Relaxed structures from a DFT study of these cases:
- an O vacancy with 2 N in place of 2 O beside it near the interface of amorphous SiO2 on amorphous InGaZnO4 (model 2)
- an O vacancy near the interface of amorphous SiO2 on amorphous InGaZnO4 (model 2)

They can include metastable forms and reference structures, such as a clean host or a free molecule. Learned potentials proposed many of the starting structures, and made any amorphous part.

A periodic cell (Ga20In20N2O147Si35Zn20, charge +1, net moment 1 μB), relaxed in r2SCAN:
244
Lattice="11 0 0 0 11 0 0 0 26.7144" pbc="T T T"
In 10.977 9.018 0.02
O 3.452 9.088 0.021
O 6.976 1.458 0.147
In 8.371 5.832 0.081
Zn 9.018 1.128 0.209
O 7.204 3.965 0.538
Zn 10.686 3.511 0.585
O 6.603 6.924 0.686
Zn 5.864 0.183 0.939
O 6.747 9.487 0.892
O 9.726 10.509 0.985
Ga 2.518 10.509 1.07
Zn 2.67 7.557 1.177
O 9.678 7.749 1.181
Zn 2.351 2.526 1.72
O 3.913 6.216 1.708
O 4.208 0.024 1.771
O 9.539 2.364 1.784
O 1.46 9.138 1.793
O 1.011 4.042 1.98
O 9.057 5.281 2.027
O 1.611 0.824 2.149
In 8.458 9.173 2.219
Zn 10.699 6.55 2.263
Zn 10.554 0.669 2.434
In 7.86 3.379 2.536
In 5.665 6.671 2.587
O 1.458 6.803 2.932
O 3.479 3.275 3.042
In 2.802 5.217 3.199
O 6.588 1.945 3.374
O 7.412 7.607 3.402
Ga 4.554 10.222 3.426
O 6.712 5.022 3.599
Ga 1.716 8.553 3.618
O 8.94 10.698 3.56
In 0.027 3.544 3.729
Ga 8.438 5.947 3.725
O 3.614 8.671 3.67
O 6.338 10.117 3.798
Zn 4.798 2.331 4.05
O 9.986 6.776 4.228
Zn 1.918 0.798 4.267
O 0.148 1.587 4.251
O 9.112 4.009 4.326
Ga 7.351 0.587 4.417
O 3.846 0.554 4.511
O 4.415 6.162 4.507
O 0.989 9.96 4.628
Zn 10.131 0.012 5.13
O 1.496 4.621 5.064
Zn 6.845 8.606 5.139
Ga 5.783 5.059 5.312
O 1.872 7.691 5.498
O 8.64 1.221 5.63
Ga 3.741 7.588 5.576
O 4.59 3.583 5.668
In 0.192 6.405 5.851
Ga 2.744 3.613 6.13
O 6.702 6.688 6.062
O 5.023 8.862 6.07
O 6.171 0.878 6.199
O 2.312 1.807 6.298
In 9.012 3.129 6.318
O 8.166 9.457 6.279
O 7.113 4.173 6.422
Ga 1.096 9.399 6.477
In 4.339 10.914 6.497
O 9.655 5.25 6.835
O 10.983 10.902 6.946
O 10.824 8.167 7.072
Zn 6.13 2.6 7.189
Ga 7.886 5.816 7.195
Zn 7.868 0.241 7.269
O 3.867 6.64 7.281
O 2.686 9.791 7.315
Ga 0.83 1.461 7.401
O 10.764 2.95 7.47
Zn 5.615 7.489 7.636
Ga 9.141 8.686 7.616
O 2.666 4.086 7.911
O 7.986 2.115 8.114
Zn 10.732 4.625 8.466
O 8.592 7.12 8.46
O 4.428 0.537 8.555
Ga 2.822 5.848 8.559
O 6.611 5.721 8.691
Zn 3.285 2.39 8.79
O 5.351 3.011 8.922
O 0.956 6.079 8.858
O 8.544 9.989 8.873
O 1.587 1.371 9.088
O 5.566 8.736 9.054
In 3.64 9.586 9.164
Ga 5.55 4.625 9.713
Ga 8.547 2.645 9.765
O 9.211 4.448 9.845
O 2.736 7.686 9.857
Ga 8.049 5.937 9.965
Zn 9.947 10.634 10.073
O 3.895 5.366 10.152
Ga 0.841 7.436 10.165
O 9.969 1.587 10.287
In 7.135 9.098 10.324
In 5.255 1.262 10.385
O 0.366 9.273 10.38
Ga 0.776 2.047 10.559
O 3.584 2.428 10.79
O 3.571 10.514 11.037
O 7.255 2.198 11.073
O 6.662 5 11.185
O 8.067 7.335 11.189
O 1.235 3.692 11.277
Ga 3.705 7.058 11.382
O 6.168 10.658 11.431
Ga 3.158 4.019 11.57
O 8.789 9.969 11.653
N 0.099 6.791 11.82
In 1.698 10.095 11.842
O 5.37 7.8 11.879
Zn 10.905 4.911 12.024
O 0.873 0.981 12.063
O 2.735 5.74 12.417
In 9.709 8.263 12.39
In 7.781 0.637 12.459
O 2.866 8.352 12.526
Zn 6.448 3.509 12.619
In 6.81 6.512 12.792
In 4.554 9.696 12.779
O 4.561 3.979 12.885
Zn 1.447 7.17 13.269
O 6.448 1.816 13.631
N 10.277 3.806 13.583
O 0.413 9.132 13.554
In 0.535 2.071 13.738
O 7.774 4.788 13.665
O 9.342 0.945 13.832
O 8.352 7.603 13.94
O 2.558 10.626 13.864
In 3.657 5.226 14.247
O 5.672 10.463 14.304
O 5.399 6.484 14.427
O 2.187 3.105 14.55
Si 8.944 4.262 14.65
Si 1.317 9.992 14.635
Si 5.742 0.979 14.843
O 0.338 0.237 15.147
O 2.245 6.634 15.095
Si 9.672 0.135 15.186
O 9.017 9.677 15.248
O 4.302 1.595 15.267
Si 8.283 8.252 15.435
O 8.275 3.091 15.516
Si 3.186 2.629 15.729
O 9.698 5.217 15.739
Si 5.422 7.367 15.799
O 4.127 8.329 15.823
O 6.733 8.275 15.898
O 1.605 9.081 15.928
O 3.986 4.085 16.108
O 6.677 1.123 16.18
Si 2.608 7.837 16.152
O 9.269 0.904 16.527
Si 8.02 1.919 16.592
O 9.023 7.476 16.634
O 2.376 2.13 17.007
O 5.248 6.256 16.979
Si 9.376 5.988 17.151
Si 4.731 4.794 17.423
O 2.544 7.44 17.7
O 5.952 3.888 17.895
O 8.174 5.22 17.919
O 8.076 2.534 18.075
O 10.577 6.144 18.21
O 0.479 0.801 18.256
Si 1.757 1.804 18.456
Si 7.433 3.927 18.564
O 3.649 4.844 18.592
O 1.27 3.173 19.164
Si 2.566 7.887 19.26
O 9.848 9.732 19.257
O 2.887 1.055 19.353
Si 10.764 0.067 19.52
O 3.017 9.417 19.466
Si 10.857 6.531 19.775
O 1.106 7.547 19.84
Si 3.778 5.389 20.128
O 3.606 6.984 20.082
O 7.425 3.941 20.168
O 9.831 1.127 20.324
Si 2.596 10.752 20.291
O 0.129 5.122 20.542
O 9.666 7.395 20.467
O 1.002 10.673 20.503
Si 1.222 3.915 20.608
Si 9.277 8.965 20.617
O 5.238 5.168 20.695
O 2.65 4.603 20.956
O 7.685 9.03 20.955
Si 6.479 4.44 21.394
O 0.97 2.765 21.714
O 3.295 10.917 21.72
Si 9.348 0.578 21.78
O 9.836 9.98 21.811
O 7.728 0.52 21.865
O 5.877 3.199 22.237
O 5.588 9.872 22.219
Si 7.182 10.001 22.185
O 7.256 5.5 22.293
O 9.998 1.507 22.921
Si 4.363 10.67 22.901
Si 0.435 2.233 23.141
O 9.565 4.985 23.383
O 8.784 7.411 23.36
O 4.952 1.056 23.486
Si 8.219 5.893 23.529
Si 5.325 2.614 23.625
O 7.781 9.732 23.672
O 1.35 1.196 24.005
O 0.452 3.481 24.149
O 3.713 9.833 24.118
O 3.947 3.332 24.16
O 0.902 5.998 24.253
Si 8.812 8.682 24.366
Si 10.739 4.881 24.465
O 6.472 2.867 24.751
O 3.2 7.311 24.76
O 10.247 9.201 24.818
O 7.521 5.658 24.935
Si 3.927 8.687 25.245
Si 2.031 6.353 25.356
O 5.529 8.445 25.377
Si 1.165 1.262 25.63
Si 3.44 3.5 25.688
O 8.085 8.213 25.764
O 2.728 4.937 25.879
O 10.2 4.89 26.014
O 10.745 1.839 26.153
O 2.353 2.342 26.227
O 1.469 10.804 26.253
Si 6.352 2.92 26.369
Si 6.654 8.279 26.505
O 1.29 7.136 26.566
O 4.733 3.154 26.653

A periodic cell (Ga20In20N2O147Si35Zn20, charge +2, net moment 2 μB), relaxed in r2SCAN:
244
Lattice="11 0 0 0 11 0 0 0 26.7144" pbc="T T T"
In 0.02 8.99 0.025
O 3.453 9.097 0.019
O 6.967 1.45 0.149
In 8.348 5.806 0.059
Zn 8.996 1.161 0.205
O 7.195 3.95 0.54
Zn 10.655 3.514 0.58
O 6.603 6.914 0.701
Zn 5.848 0.159 0.893
O 6.739 9.469 0.906
O 9.708 10.526 0.997
Ga 2.531 10.518 1.067
Zn 2.689 7.564 1.173
O 9.704 7.751 1.178
Zn 2.296 2.566 1.664
O 3.908 6.203 1.706
O 4.218 0.029 1.778
O 9.528 2.345 1.789
O 1.468 9.156 1.796
O 0.962 4.078 1.97
O 9.037 5.288 2.019
O 1.609 0.843 2.139
Zn 10.709 6.519 2.248
In 8.441 9.101 2.212
Zn 10.604 0.654 2.434
In 7.858 3.382 2.535
In 5.652 6.668 2.594
O 1.46 6.824 2.929
O 3.378 3.279 3.046
In 2.788 5.242 3.212
O 6.526 2.02 3.409
O 7.395 7.616 3.421
Ga 4.596 10.221 3.424
O 9.222 10.591 3.446
O 6.712 5.031 3.604
Ga 1.743 8.565 3.616
O 3.652 8.671 3.638
In 0.035 3.541 3.736
Ga 8.435 5.944 3.725
O 6.415 10.177 3.798
Zn 4.718 2.383 4.02
O 0.143 1.57 4.228
O 9.988 6.762 4.213
Zn 1.937 0.815 4.285
O 9.109 3.99 4.315
O 3.882 0.551 4.512
O 4.415 6.166 4.51
Ga 7.116 0.717 4.573
O 1.034 9.974 4.64
O 1.487 4.629 5.068
Zn 10.114 10.949 5.143
Zn 6.856 8.607 5.165
Ga 5.782 5.061 5.315
O 8.624 1.175 5.536
O 1.891 7.696 5.489
Ga 3.758 7.59 5.592
O 4.578 3.592 5.664
In 0.197 6.405 5.84
Ga 2.736 3.62 6.138
O 6.703 6.687 6.069
O 5.032 8.888 6.051
O 8.244 9.478 6.228
O 6.152 0.888 6.253
O 2.307 1.802 6.263
In 9.014 3.111 6.292
O 7.116 4.161 6.413
Ga 1.111 9.389 6.477
In 4.295 10.923 6.519
O 9.653 5.247 6.808
O 10.979 10.91 6.92
O 10.834 8.164 7.056
Zn 6.128 2.629 7.229
Ga 7.892 5.804 7.195
Zn 7.908 0.222 7.3
O 3.872 6.641 7.285
O 2.679 9.783 7.338
Ga 0.835 1.464 7.394
O 10.774 2.955 7.414
Ga 9.154 8.671 7.613
Zn 5.623 7.453 7.67
O 2.668 4.086 7.914
O 8.008 2.091 8.069
Zn 10.726 4.624 8.446
O 8.587 7.115 8.446
O 4.419 0.541 8.561
Ga 2.821 5.852 8.571
O 6.599 5.72 8.686
Zn 3.29 2.404 8.816
O 0.951 6.08 8.849
O 5.357 3.007 8.947
O 8.548 9.976 8.856
O 5.585 8.758 9.03
O 1.589 1.389 9.074
In 3.649 9.575 9.185
Ga 8.542 2.625 9.746
Ga 5.552 4.625 9.733
O 9.181 4.428 9.77
O 2.746 7.668 9.853
Ga 8.046 5.923 9.966
Zn 9.954 10.619 10.08
O 9.978 1.576 10.238
O 3.894 5.357 10.156
Ga 0.845 7.432 10.17
In 7.132 9.082 10.341
In 5.241 1.243 10.415
O 0.39 9.276 10.357
Ga 0.773 2.051 10.556
O 3.58 2.421 10.805
O 3.578 10.517 11.045
O 7.261 2.172 11.052
O 6.68 4.992 11.184
O 8.077 7.323 11.184
O 1.24 3.696 11.265
Ga 3.707 7.046 11.394
O 6.17 10.641 11.44
Ga 3.16 4.016 11.585
O 8.793 9.958 11.641
N 0.108 6.796 11.826
In 1.698 10.098 11.846
O 5.378 7.793 11.864
O 0.861 0.983 12.055
Zn 10.959 4.923 12.081
O 2.73 5.734 12.425
In 9.708 8.255 12.407
In 7.779 0.624 12.466
O 2.871 8.351 12.52
Zn 6.462 3.507 12.633
In 6.814 6.506 12.8
In 4.552 9.686 12.799
O 4.578 3.997 12.877
Zn 1.454 7.179 13.286
O 0.418 9.134 13.549
O 6.441 1.81 13.62
N 10.301 3.804 13.603
In 0.547 2.06 13.75
O 7.795 4.783 13.653
O 9.342 0.94 13.826
O 8.348 7.602 13.94
O 2.557 10.627 13.86
In 3.66 5.222 14.259
O 5.683 10.461 14.304
O 5.399 6.488 14.422
O 2.203 3.104 14.539
Si 1.318 9.992 14.638
Si 8.956 4.261 14.656
Si 5.743 0.979 14.845
O 0.338 0.238 15.143
O 2.248 6.635 15.097
Si 9.669 0.135 15.186
O 9.02 9.675 15.239
O 4.302 1.587 15.268
Si 8.283 8.252 15.439
O 8.277 3.091 15.512
Si 3.189 2.626 15.732
O 9.703 5.221 15.742
Si 5.422 7.368 15.8
O 4.127 8.331 15.817
O 6.733 8.277 15.897
O 1.604 9.081 15.927
O 3.991 4.079 16.11
O 6.681 1.127 16.177
Si 2.61 7.839 16.158
O 9.27 0.904 16.525
Si 8.023 1.922 16.594
O 9.028 7.479 16.634
O 2.363 2.13 17
O 5.246 6.254 16.973
Si 9.378 5.991 17.155
Si 4.732 4.793 17.427
O 2.548 7.443 17.704
O 5.953 3.889 17.9
O 8.173 5.224 17.915
O 8.08 2.538 18.075
O 10.576 6.147 18.216
O 0.47 0.803 18.258
Si 1.749 1.806 18.454
Si 7.436 3.931 18.566
O 3.646 4.847 18.591
O 1.265 3.175 19.163
O 2.881 1.058 19.349
Si 2.565 7.891 19.265
O 9.842 9.733 19.267
Si 10.758 0.069 19.523
O 3.015 9.421 19.469
Si 10.858 6.535 19.782
O 1.104 7.554 19.843
Si 3.777 5.391 20.127
O 3.602 6.985 20.087
O 7.434 3.951 20.169
O 9.823 1.126 20.33
Si 2.591 10.756 20.288
O 0.133 5.126 20.549
O 9.667 7.395 20.481
O 0.997 10.677 20.506
Si 1.223 3.918 20.606
Si 9.277 8.964 20.626
O 5.239 5.173 20.69
O 2.653 4.599 20.957
O 7.684 9.023 20.968
Si 6.487 4.458 21.389
O 0.968 2.77 21.717
O 3.287 10.924 21.72
Si 9.342 0.578 21.785
O 9.831 9.98 21.826
O 7.723 0.517 21.88
O 5.891 3.221 22.244
O 5.582 9.869 22.221
Si 7.175 9.998 22.189
O 7.26 5.533 22.279
O 9.991 1.51 22.928
Si 4.36 10.676 22.892
Si 0.429 2.235 23.137
O 9.555 4.978 23.383
O 8.823 7.414 23.392
O 4.952 1.063 23.476
Si 8.22 5.903 23.521
Si 5.326 2.62 23.615
O 7.76 9.722 23.685
O 1.341 1.194 24.007
O 3.715 9.846 24.123
O 3.945 3.332 24.158
O 0.447 3.476 24.16
O 0.89 6 24.262
Si 8.801 8.693 24.383
Si 10.731 4.877 24.461
O 6.465 2.864 24.755
O 3.191 7.318 24.76
O 7.5 5.665 24.919
O 10.217 9.259 24.868
Si 3.924 8.692 25.237
Si 2.03 6.35 25.353
O 5.522 8.435 25.384
Si 1.15 1.259 25.626
Si 3.434 3.499 25.68
O 8.081 8.205 25.781
O 2.727 4.938 25.88
O 10.184 4.89 26.011
O 10.73 1.83 26.162
O 2.335 2.348 26.229
O 1.457 10.806 26.264
Si 6.336 2.912 26.366
Si 6.645 8.262 26.507
O 1.298 7.135 26.573
O 4.719 3.145 26.657

A periodic cell (Ga20In20N2O147Si35Zn20, charge +3, net moment 1 μB), relaxed in HSE06:
244
Lattice="11 0 0 0 11 0 0 0 26.7144" pbc="T T T"
In 8.28 5.757 0.038
In 10.939 9.043 0.011
O 3.457 9.126 0.01
Zn 8.947 1.167 0.177
O 6.896 1.458 0.171
Zn 10.662 3.532 0.59
O 7.14 3.95 0.574
O 6.582 6.901 0.685
Zn 5.779 0.11 0.833
O 6.721 9.459 0.888
O 9.671 10.555 0.947
Ga 2.487 10.533 1.041
Zn 2.668 7.612 1.153
O 9.7 7.848 1.256
Zn 2.321 2.576 1.717
O 3.878 6.272 1.74
O 4.157 0.053 1.764
O 9.498 2.401 1.798
O 1.463 9.167 1.795
O 0.961 4.079 2.011
O 8.989 5.335 2.015
O 1.547 0.862 2.116
Zn 10.679 6.565 2.242
In 8.448 9.232 2.19
Zn 10.505 0.716 2.374
In 7.851 3.437 2.56
In 5.647 6.687 2.566
O 1.411 6.823 2.985
O 3.4 3.318 3.094
In 2.767 5.263 3.196
O 6.575 2.062 3.447
O 7.353 7.678 3.393
Ga 4.514 10.291 3.427
O 8.93 10.773 3.53
O 6.695 5.097 3.63
Ga 1.679 8.58 3.6
Ga 8.395 6.031 3.689
O 3.57 8.743 3.708
In 0.015 3.56 3.753
O 6.297 10.23 3.797
Zn 1.877 0.744 4.11
Zn 4.765 2.408 4.074
O 9.927 6.814 4.244
Ga 7.377 0.657 4.343
O 0.192 1.639 4.341
O 9.117 4.042 4.346
O 3.779 0.622 4.503
O 4.385 6.223 4.506
O 0.945 9.973 4.615
Zn 10.115 0.09 5.126
O 1.448 4.653 5.11
Zn 6.798 8.69 5.072
Ga 5.738 5.131 5.321
O 1.838 7.729 5.524
Ga 3.705 7.666 5.526
O 8.58 1.263 5.65
O 4.551 3.673 5.7
In 0.147 6.443 5.821
O 4.977 8.967 6.03
Ga 2.722 3.692 6.154
O 6.635 6.733 6.153
O 8.111 9.52 6.21
O 6.075 0.978 6.321
In 8.976 3.178 6.318
O 7.07 4.223 6.411
In 4.243 0.029 6.488
Ga 1.083 9.414 6.455
O 2.465 1.874 6.556
O 9.627 5.291 6.924
O 10.984 10.926 6.945
O 10.786 8.201 7.046
Zn 7.755 0.307 7.233
Ga 7.834 5.817 7.208
Zn 6.091 2.705 7.262
O 3.871 6.746 7.281
O 2.657 9.839 7.325
Ga 0.831 1.471 7.406
O 10.754 2.952 7.433
Zn 5.573 7.718 7.524
Ga 9.118 8.777 7.507
O 2.597 4.187 7.939
O 7.971 2.272 8.164
Zn 10.906 4.607 8.381
O 8.496 7.256 8.411
Ga 2.84 5.937 8.531
O 4.372 0.539 8.593
Zn 3.228 2.361 8.651
O 8.504 10.078 8.769
O 6.92 5.423 8.902
O 0.968 6.156 8.859
O 5.211 3.034 9.036
O 1.538 1.452 9.127
O 5.528 8.737 9.098
In 3.603 9.615 9.16
Ga 8.552 2.697 9.823
Ga 5.622 4.617 9.855
Ga 8.364 6.063 9.866
O 2.741 7.73 9.878
Zn 9.942 10.664 9.948
O 9.392 4.502 10.072
O 3.932 5.391 10.139
Ga 0.832 7.516 10.135
In 7.177 9.13 10.219
O 0.41 9.357 10.249
In 5.22 1.233 10.345
O 9.933 1.6 10.361
Ga 0.713 2.099 10.598
O 7.212 2.168 11.072
O 3.545 2.347 11.072
O 1.227 3.808 11.136
O 3.543 10.548 11.063
O 8.017 7.304 11.155
Ga 3.072 4.186 11.409
Ga 3.663 7.157 11.411
O 6.16 10.643 11.401
O 8.784 9.944 11.494
O 6.391 4.873 11.573
Zn 10.755 4.952 11.704
N 0.075 6.872 11.782
In 1.621 10.13 11.788
O 5.326 7.84 11.894
O 1.056 1.119 12.088
In 7.758 0.585 12.435
O 2.801 5.821 12.415
In 9.678 8.32 12.391
Zn 6.04 3.307 12.587
O 2.838 8.46 12.557
In 6.733 6.577 12.732
In 4.588 9.688 12.716
O 4.138 3.695 13.02
In 2.697 1.882 13.115
Zn 1.419 7.233 13.255
O 0.431 9.244 13.449
N 9.918 4.108 13.462
O 6.393 1.809 13.654
O 8.312 7.515 13.833
O 8.715 4.702 13.885
O 2.451 10.886 13.879
O 8.757 0.114 14.091
In 3.512 5.186 14.318
O 5.497 10.488 14.32
O 5.47 6.248 14.439
Si 1.214 10.129 14.625
O 2.183 3.228 14.701
Si 5.656 0.98 14.857
O 4.175 1.659 15.128
Si 9.484 3.842 15.128
O 2.19 6.644 15.081
O 0.108 0.085 15.288
Si 8.349 7.863 15.441
Si 9.539 10.661 15.385
O 8.574 2.66 15.605
O 9.394 9.054 15.618
O 4.208 8.172 15.716
Si 5.499 7.219 15.783
O 6.809 8.138 15.842
O 1.759 9.142 15.764
Si 3.182 2.721 15.871
Si 2.656 7.862 16.097
O 6.489 1.179 16.224
O 4.093 4.086 16.184
O 10.278 4.587 16.279
O 8.819 6.617 16.325
O 8.947 0.327 16.727
Si 7.969 1.581 16.716
O 5.376 6.208 17.031
O 2.452 2.162 17.138
Si 9.55 5.626 17.359
Si 4.853 4.763 17.504
O 2.57 7.548 17.658
O 6.071 3.841 17.927
O 8.006 2.23 18.169
O 8.464 4.82 18.203
O 0.46 0.915 18.32
O 10.578 6.356 18.315
Si 1.755 1.878 18.565
O 3.735 4.831 18.626
Si 7.479 3.65 18.712
O 1.295 3.27 19.232
Si 2.641 7.956 19.236
O 9.84 9.804 19.311
O 2.878 1.123 19.45
O 3.068 9.488 19.455
Si 10.759 0.132 19.566
Si 10.926 6.656 19.889
O 1.215 7.608 19.88
O 3.715 7.038 19.995
Si 3.844 5.447 20.138
O 7.353 3.658 20.295
Si 2.601 10.778 20.323
O 9.844 1.197 20.38
O 1.008 10.683 20.504
O 0.17 5.219 20.6
O 9.765 7.513 20.607
Si 1.265 4.021 20.674
O 5.306 5.192 20.681
Si 9.304 9.061 20.69
O 2.692 4.723 20.985
O 7.712 9.101 21
Si 6.447 4.368 21.442
Si 9.349 0.663 21.835
O 1.009 2.879 21.782
O 3.279 10.913 21.756
O 7.735 0.583 21.94
O 9.851 10.078 21.876
O 5.602 9.932 22.244
Si 7.194 10.057 22.231
O 5.732 3.218 22.302
O 7.294 5.425 22.265
Si 4.351 10.675 22.925
O 9.997 1.617 22.953
Si 0.442 2.314 23.181
O 9.564 5.001 23.413
O 8.718 7.405 23.36
Si 8.197 5.875 23.518
O 4.881 1.057 23.566
Si 5.228 2.617 23.687
O 7.775 9.747 23.716
O 1.331 1.247 24.033
O 3.703 9.802 24.112
O 3.856 3.336 24.216
O 0.459 3.527 24.228
O 0.874 6.041 24.285
Si 8.788 8.661 24.373
Si 10.723 4.921 24.503
O 6.382 2.881 24.799
O 3.194 7.299 24.794
O 10.228 9.156 24.819
O 7.463 5.627 24.901
Si 3.923 8.678 25.242
Si 2.002 6.376 25.385
O 5.52 8.428 25.383
Si 1.118 1.292 25.647
Si 3.373 3.525 25.736
O 8.082 8.169 25.78
O 2.672 4.961 25.937
O 10.161 4.933 26.045
O 10.699 1.862 26.172
O 2.292 2.368 26.286
O 1.422 10.829 26.254
Si 6.269 2.916 26.41
Si 6.646 8.251 26.499
O 1.269 7.175 26.587
O 4.661 3.175 26.708

A periodic cell (Ga20In20N2O147Si35Zn20, charge +2), relaxed in HSE06:
244
Lattice="11 0 0 0 11 0 0 0 26.7144" pbc="T T T"
In 10.949 9.035 0.037
O 3.46 9.1 0.025
In 8.29 5.734 0.056
Zn 8.961 1.138 0.188
O 6.905 1.43 0.153
Zn 10.656 3.507 0.604
O 7.151 3.923 0.567
O 6.606 6.89 0.701
Zn 5.8 0.1 0.866
O 6.737 9.445 0.905
O 9.689 10.538 0.979
Ga 2.498 10.519 1.058
Zn 2.667 7.584 1.17
O 9.708 7.827 1.268
Zn 2.314 2.571 1.719
O 3.901 6.258 1.749
O 4.174 0.025 1.778
O 9.478 2.372 1.778
O 1.466 9.154 1.804
O 0.95 4.061 2.019
O 8.996 5.308 2.021
O 1.57 0.851 2.121
In 8.46 9.212 2.221
Zn 10.691 6.541 2.253
Zn 10.506 0.716 2.408
In 7.851 3.406 2.568
In 5.665 6.678 2.583
O 1.438 6.811 2.969
O 3.421 3.315 3.07
In 2.794 5.257 3.224
O 6.573 2.027 3.444
O 7.376 7.651 3.417
Ga 4.519 10.267 3.446
O 6.7 5.073 3.635
Ga 1.686 8.563 3.616
O 8.917 10.749 3.561
Ga 8.412 5.994 3.704
O 3.575 8.722 3.721
In 0.036 3.57 3.79
O 6.3 10.194 3.81
Zn 1.879 0.741 4.136
Zn 4.764 2.39 4.066
O 9.961 6.767 4.241
O 0.17 1.617 4.292
O 9.117 4.021 4.344
Ga 7.349 0.635 4.398
O 3.787 0.607 4.508
O 4.394 6.213 4.517
O 0.957 9.963 4.626
Zn 10.11 0.078 5.141
O 1.474 4.635 5.113
Zn 6.802 8.672 5.107
Ga 5.742 5.112 5.329
O 1.839 7.711 5.528
Ga 3.711 7.652 5.553
O 8.589 1.257 5.661
O 4.553 3.649 5.689
In 0.149 6.439 5.86
O 6.635 6.724 6.148
O 4.976 8.955 6.057
Ga 2.729 3.647 6.173
O 8.108 9.517 6.249
O 6.092 0.947 6.288
In 8.98 3.168 6.33
O 7.074 4.209 6.415
In 4.233 0.033 6.508
O 2.43 1.831 6.508
Ga 1.085 9.418 6.474
O 9.623 5.285 6.906
O 10.986 10.93 6.949
O 10.78 8.209 7.043
Zn 6.098 2.675 7.247
Ga 7.833 5.813 7.212
Zn 7.781 0.301 7.271
O 3.877 6.722 7.286
O 2.66 9.822 7.345
Ga 0.826 1.477 7.429
O 10.769 2.971 7.413
Ga 9.115 8.77 7.549
Zn 5.581 7.691 7.556
O 2.615 4.15 7.944
O 7.984 2.228 8.157
Zn 10.846 4.61 8.436
O 8.515 7.227 8.411
Ga 2.84 5.907 8.531
O 4.382 0.529 8.602
Zn 3.217 2.374 8.779
O 0.977 6.155 8.841
O 8.511 10.046 8.826
O 6.862 5.471 8.878
O 5.237 3.018 8.993
O 5.553 8.716 9.127
O 1.498 1.474 9.151
In 3.633 9.601 9.177
Ga 8.554 2.688 9.821
Ga 5.596 4.598 9.829
Ga 8.331 6.034 9.865
O 2.774 7.725 9.905
O 9.359 4.476 9.965
Zn 9.95 10.627 10.011
O 3.905 5.377 10.113
Ga 0.869 7.473 10.172
In 7.178 9.09 10.307
O 0.429 9.323 10.282
In 5.248 1.24 10.359
O 9.919 1.572 10.386
Ga 0.685 2.114 10.649
O 7.196 2.181 11.043
O 3.526 2.383 10.955
O 3.599 10.546 11.078
O 1.181 3.819 11.224
O 8.073 7.258 11.181
Ga 3.052 4.179 11.41
Ga 3.752 7.142 11.417
O 6.202 10.657 11.426
O 6.31 4.878 11.525
O 8.796 9.918 11.565
N 0.12 6.835 11.814
In 1.676 10.107 11.79
Zn 10.668 4.93 11.945
O 5.423 7.81 11.93
O 1.113 1.095 12.091
In 7.817 0.656 12.416
O 2.875 5.81 12.42
In 9.736 8.293 12.417
O 2.902 8.439 12.561
Zn 6.16 3.365 12.651
In 4.649 9.667 12.738
In 6.85 6.475 12.797
O 4.129 3.61 13.006
In 2.72 1.877 13.135
N 9.5 3.967 13.207
Zn 1.477 7.204 13.253
O 0.48 9.254 13.452
O 6.348 1.776 13.632
O 8.119 4.76 13.691
O 8.377 7.567 13.88
O 2.532 10.855 13.874
O 9.013 0.577 13.987
In 3.536 5.136 14.312
O 5.463 6.223 14.444
O 5.532 10.46 14.358
Si 1.277 10.125 14.623
O 2.203 3.213 14.731
Si 9.099 4.046 14.844
Si 5.669 0.962 14.874
O 2.204 6.607 15.078
O 4.194 1.64 15.178
O 0.239 0.143 15.287
Si 9.629 10.945 15.294
Si 8.335 8.068 15.442
O 9.234 9.379 15.465
O 8.258 2.949 15.622
O 4.195 8.167 15.696
Si 5.49 7.221 15.76
O 6.76 8.187 15.784
O 1.758 9.113 15.771
Si 3.2 2.708 15.898
O 9.966 4.856 15.935
Si 2.657 7.831 16.086
O 6.517 1.131 16.238
O 4.093 4.089 16.204
O 8.898 7.055 16.535
O 9.096 0.656 16.633
Si 7.943 1.752 16.682
O 5.377 6.229 17.032
O 2.489 2.152 17.176
Si 9.481 5.741 17.239
Si 4.823 4.8 17.518
O 2.592 7.515 17.652
O 6.001 3.862 18.002
O 8.353 4.947 18.06
O 7.982 2.319 18.18
O 0.487 0.883 18.322
O 10.631 6.167 18.262
Si 1.767 1.858 18.582
O 3.692 4.888 18.629
Si 7.467 3.753 18.684
O 1.292 3.246 19.243
Si 2.612 7.936 19.223
O 9.831 9.785 19.275
O 3.038 9.47 19.437
Si 10.761 0.102 19.549
O 2.875 1.107 19.492
Si 10.906 6.586 19.817
O 1.163 7.586 19.816
O 3.658 7.044 20.052
Si 3.817 5.453 20.157
O 7.418 3.803 20.277
Si 2.587 10.745 20.331
O 9.846 1.163 20.369
O 9.721 7.457 20.495
O 0.993 10.648 20.509
O 0.17 5.199 20.619
Si 9.29 9.012 20.636
Si 1.259 3.995 20.682
O 5.284 5.208 20.692
O 2.689 4.688 21.003
O 7.701 9.056 20.976
Si 6.464 4.424 21.434
Si 9.355 0.61 21.815
O 1 2.846 21.783
O 9.84 10.017 21.838
O 3.266 10.846 21.768
O 7.74 0.54 21.915
O 5.607 9.896 22.239
Si 7.199 10.017 22.21
O 5.791 3.235 22.284
O 7.268 5.491 22.291
O 10.005 1.548 22.946
Si 4.364 10.656 22.92
Si 0.436 2.273 23.179
O 9.549 4.976 23.42
O 8.779 7.398 23.381
O 4.904 1.061 23.5
Si 8.206 5.886 23.534
Si 5.261 2.616 23.655
O 7.783 9.72 23.698
O 1.341 1.223 24.034
O 3.742 9.816 24.145
O 3.886 3.326 24.195
O 0.438 3.494 24.218
O 0.874 6.009 24.287
Si 8.809 8.665 24.383
Si 10.717 4.893 24.502
O 6.406 2.861 24.783
O 3.187 7.304 24.782
O 10.237 9.185 24.842
O 7.471 5.644 24.918
Si 3.933 8.667 25.258
Si 2.009 6.363 25.378
O 5.527 8.399 25.404
Si 1.134 1.275 25.65
Si 3.394 3.51 25.716
O 8.093 8.179 25.784
O 2.7 4.95 25.914
O 10.163 4.905 26.046
O 10.714 1.839 26.176
O 2.306 2.363 26.269
O 1.447 10.816 26.26
Si 6.287 2.891 26.395
Si 6.662 8.239 26.514
O 1.277 7.153 26.585
O 4.679 3.154 26.686
